Relaxed surfaces of Hf3Ca2O8 (P-1)

Miller indices refer to the conventional cell with roughly a = 6.3 Å, b = 7.5 Å, c = 8.1 Å, alpha = 76.1°, beta = 73.7°, gamma = 72.2°. A slab's termination, or an adsorbate's site, needn't be the most stable one. Unless it was free, the lattice is the bulk crystal's, which may come from another functional.

A (201) slab with H added as an adsorbate (Ca12HHf18O48), relaxed in r2SCAN with the first 45 atoms held:
79
Lattice="7.5274 0 0 1.9297 15.4517 0 0 0 22.8545" pbc="T T F"
O 3.223 4.038 5.983
O 7.873 10.342 6.189
O 2.283 7.338 6.41
O 3.735 10.233 6.494
O 5.111 0.929 6.74
O 5.603 13.782 6.746
O 5.517 7.826 6.834
Ca 5.918 11.426 6.811
O 2.22 1.052 6.938
O 1.876 14.919 7.001
Hf 2.206 5.381 7.059
Hf 1.913 11.081 7.096
Ca 7.33 1.854 7.157
Hf 3.785 2.467 7.226
Ca 7.759 8.285 7.208
Ca 5.741 5.605 7.389
Hf 3.739 8.396 7.381
Hf 7.44 14.534 7.399
Hf 3.847 14.603 7.358
O 5.581 3.402 7.58
O 7.988 12.542 7.731
O 7.959 5.904 8.034
O 3.236 12.551 8.055
O 2.188 3.633 8.223
O 3.641 6.052 8.169
O 1.947 9.586 8.305
O 5.604 11.282 9.09
O 3.849 1.862 9.336
O 7.707 1.985 9.35
O 4.126 14.684 9.331
O 7.307 14.86 9.372
O 4.251 8.305 9.472
O 7.151 8.228 9.588
O 5.736 5.628 9.789
Ca 5.839 3.311 9.86
Hf 4.025 12.383 9.909
Ca 7.547 12.522 9.977
Hf 1.859 2.985 10.066
Hf 3.851 6.284 10.177
Hf 7.614 6.284 10.177
Hf 5.843 9.583 10.289
Ca 0.155 0.046 10.378
Hf 3.676 0.185 10.445
Ca 1.862 9.257 10.495
O 1.966 6.94 10.566
O 0.553 4.342 10.764
O 3.459 4.26 10.883
O 7.521 10.571 10.984
O 3.86 10.706 11.029
O 2.332 13.172 10.967
O 5.493 13.347 11.038
O 2.092 1.277 11.255
O 5.803 3.011 12.131
O 4.075 6.513 12.183
O 5.534 8.95 12.15
O 4.406 0.035 12.337
O 7.274 6.656 12.32
O 7.228 0.068 12.653
O 2.108 9.176 12.764
Hf 2.171 13.47 12.941
Hf 3.967 4.194 12.965
Ca 1.979 6.986 12.979
Hf 5.763 13.376 13.031
Ca 7.468 4.349 13.079
Hf 3.903 10.103 13.133
Hf 5.685 1.368 13.203
Ca 7.878 10.695 13.178
O 7.744 13.029 13.165
Hf 5.493 7.196 13.303
Ca 1.938 1.058 13.517
O 2.182 4.768 13.519
O 5.468 11.491 13.487
O 2.582 11.641 13.615
O 3.995 14.222 13.575
O 3.893 2.345 13.778
O 5.43 5.244 13.967
O 7.403 2.246 14.3
O 4.418 8.501 14.359
H 7.32 2.383 15.248

A (201) slab with H added as an adsorbate (Ca12HHf18O48, net moment 1 μB), relaxed in r2SCAN with the first 45 atoms held:
79
Lattice="7.5274 0 0 1.9297 15.4517 0 0 0 22.8545" pbc="T T F"
O 3.223 4.038 5.983
O 7.873 10.342 6.189
O 2.283 7.338 6.41
O 3.735 10.233 6.494
O 5.111 0.929 6.74
O 5.603 13.782 6.746
O 5.517 7.826 6.834
Ca 5.918 11.426 6.811
O 2.22 1.052 6.938
O 1.876 14.919 7.001
Hf 2.206 5.381 7.059
Hf 1.913 11.081 7.096
Ca 7.33 1.854 7.157
Hf 3.785 2.467 7.226
Ca 7.759 8.285 7.208
Ca 5.741 5.605 7.389
Hf 3.739 8.396 7.381
Hf 7.44 14.534 7.399
Hf 3.847 14.603 7.358
O 5.581 3.402 7.58
O 7.988 12.542 7.731
O 7.959 5.904 8.034
O 3.236 12.551 8.055
O 2.188 3.633 8.223
O 3.641 6.052 8.169
O 1.947 9.586 8.305
O 5.604 11.282 9.09
O 3.849 1.862 9.336
O 7.707 1.985 9.35
O 4.126 14.684 9.331
O 7.307 14.86 9.372
O 4.251 8.305 9.472
O 7.151 8.228 9.588
O 5.736 5.628 9.789
Ca 5.839 3.311 9.86
Hf 4.025 12.383 9.909
Ca 7.547 12.522 9.977
Hf 1.859 2.985 10.066
Hf 3.851 6.284 10.177
Hf 7.614 6.284 10.177
Hf 5.843 9.583 10.289
Ca 0.155 0.046 10.378
Hf 3.676 0.185 10.445
Ca 1.862 9.257 10.495
O 1.966 6.94 10.566
O 0.549 4.338 10.763
O 3.463 4.256 10.88
O 7.526 10.564 10.972
O 3.866 10.704 11.033
O 2.341 13.174 10.955
O 5.483 13.357 11.044
O 2.095 1.284 11.26
O 5.798 2.957 12.135
O 4.071 6.523 12.18
O 5.548 8.953 12.155
O 4.447 0.047 12.294
O 7.273 6.649 12.318
O 7.234 0.074 12.659
O 2.118 9.173 12.766
Hf 2.181 13.468 12.927
Hf 3.966 4.175 12.961
Ca 1.975 6.979 12.975
Hf 5.781 13.397 13.048
Ca 7.461 4.331 13.067
Hf 3.912 10.109 13.137
O 7.758 13 13.068
Ca 7.875 10.694 13.165
Hf 5.677 1.337 13.267
Hf 5.493 7.193 13.3
Ca 1.916 1.06 13.529
O 2.178 4.757 13.506
O 5.471 11.509 13.494
O 2.588 11.644 13.617
O 3.997 14.237 13.555
O 3.878 2.342 13.789
O 5.429 5.231 13.951
O 7.401 2.247 14.328
O 4.437 8.505 14.364
H 7.318 2.388 15.275

A (201) slab with H added as an adsorbate (Ca12HHf18O48), relaxed in r2SCAN with the first 45 atoms held:
79
Lattice="7.5274 0 0 1.9297 15.4517 0 0 0 22.8545" pbc="T T F"
O 3.223 4.038 5.983
O 7.873 10.342 6.189
O 2.283 7.338 6.41
O 3.735 10.233 6.494
O 5.111 0.929 6.74
O 5.603 13.782 6.746
O 5.517 7.826 6.834
Ca 5.918 11.426 6.811
O 2.22 1.052 6.938
O 1.876 14.919 7.001
Hf 2.206 5.381 7.059
Hf 1.913 11.081 7.096
Ca 7.33 1.854 7.157
Hf 3.785 2.467 7.226
Ca 7.759 8.285 7.208
Ca 5.741 5.605 7.389
Hf 3.739 8.396 7.381
Hf 7.44 14.534 7.399
Hf 3.847 14.603 7.358
O 5.581 3.402 7.58
O 7.988 12.542 7.731
O 7.959 5.904 8.034
O 3.236 12.551 8.055
O 2.188 3.633 8.223
O 3.641 6.052 8.169
O 1.947 9.586 8.305
O 5.604 11.282 9.09
O 3.849 1.862 9.336
O 7.707 1.985 9.35
O 4.126 14.684 9.331
O 7.307 14.86 9.372
O 4.251 8.305 9.472
O 7.151 8.228 9.588
O 5.736 5.628 9.789
Ca 5.839 3.311 9.86
Hf 4.025 12.383 9.909
Ca 7.547 12.522 9.977
Hf 1.859 2.985 10.066
Hf 3.851 6.284 10.177
Hf 7.614 6.284 10.177
Hf 5.843 9.583 10.289
Ca 0.155 0.046 10.378
Hf 3.676 0.185 10.445
Ca 1.862 9.257 10.495
O 1.966 6.94 10.566
O 0.548 4.328 10.761
O 3.446 4.269 10.879
O 7.511 10.572 10.964
O 3.876 10.708 11.041
O 2.32 13.143 10.981
O 5.491 13.343 11.036
O 2.089 1.27 11.27
O 5.725 2.976 12.055
O 4.109 6.561 12.171
O 5.62 9.018 12.213
O 4.459 0.01 12.311
O 7.271 6.657 12.274
O 9.115 15.412 12.623
O 2.095 9.315 12.76
Hf 2.112 13.525 12.91
Hf 3.961 4.197 12.957
Ca 1.988 7.041 13.031
Hf 5.782 13.429 13.016
Ca 7.495 4.282 13.132
Hf 3.949 10.029 13.13
Ca 7.587 10.514 13.171
O 7.758 12.886 13.17
Hf 5.748 1.487 13.284
Hf 5.563 7.16 13.336
O 2.196 4.801 13.501
O 5.387 11.542 13.508
Ca 1.829 1.135 13.569
O 3.973 14.191 13.582
O 3.936 2.362 13.853
O 5.438 5.224 13.937
O 2.717 11.695 13.99
O 7.38 2.194 14.107
O 4.338 8.45 14.313
H 3.353 12.07 14.617

A (201) slab with H added as an adsorbate (Ca12HHf18O48, net moment 1 μB), relaxed in r2SCAN with the first 45 atoms held:
79
Lattice="7.5274 0 0 1.9297 15.4517 0 0 0 22.8545" pbc="T T F"
O 3.223 4.038 5.983
O 7.873 10.342 6.189
O 2.283 7.338 6.41
O 3.735 10.233 6.494
O 5.111 0.929 6.74
O 5.603 13.782 6.746
O 5.517 7.826 6.834
Ca 5.918 11.426 6.811
O 2.22 1.052 6.938
O 1.876 14.919 7.001
Hf 2.206 5.381 7.059
Hf 1.913 11.081 7.096
Ca 7.33 1.854 7.157
Hf 3.785 2.467 7.226
Ca 7.759 8.285 7.208
Ca 5.741 5.605 7.389
Hf 3.739 8.396 7.381
Hf 7.44 14.534 7.399
Hf 3.847 14.603 7.358
O 5.581 3.402 7.58
O 7.988 12.542 7.731
O 7.959 5.904 8.034
O 3.236 12.551 8.055
O 2.188 3.633 8.223
O 3.641 6.052 8.169
O 1.947 9.586 8.305
O 5.604 11.282 9.09
O 3.849 1.862 9.336
O 7.707 1.985 9.35
O 4.126 14.684 9.331
O 7.307 14.86 9.372
O 4.251 8.305 9.472
O 7.151 8.228 9.588
O 5.736 5.628 9.789
Ca 5.839 3.311 9.86
Hf 4.025 12.383 9.909
Ca 7.547 12.522 9.977
Hf 1.859 2.985 10.066
Hf 3.851 6.284 10.177
Hf 7.614 6.284 10.177
Hf 5.843 9.583 10.289
Ca 0.155 0.046 10.378
Hf 3.676 0.185 10.445
Ca 1.862 9.257 10.495
O 1.966 6.94 10.566
O 0.553 4.318 10.757
O 3.446 4.253 10.873
O 7.494 10.588 10.989
O 3.86 10.72 11.024
O 2.312 13.148 11.006
O 5.501 13.335 11.032
O 2.089 1.259 11.269
O 5.752 2.998 12.041
O 4.133 6.509 12.176
O 7.248 6.628 12.226
O 5.584 9.014 12.202
O 4.458 0.01 12.328
O 9.132 15.427 12.64
O 2.076 9.346 12.728
Hf 3.967 4.265 12.946
Hf 2.115 13.536 12.934
Hf 5.779 13.415 12.993
Ca 7.503 4.328 13.136
Ca 1.991 7.083 13.092
Hf 3.924 10.016 13.118
Ca 7.558 10.429 13.211
Hf 5.749 1.539 13.268
O 7.749 12.973 13.306
Hf 5.611 7.183 13.385
O 2.2 4.811 13.511
O 5.382 11.542 13.481
Ca 1.823 1.173 13.553
O 3.995 14.206 13.612
O 3.959 2.382 13.854
O 5.456 5.24 13.961
O 2.726 11.709 13.996
O 7.372 2.213 14.124
O 4.232 8.42 14.265
H 3.383 12.066 14.609
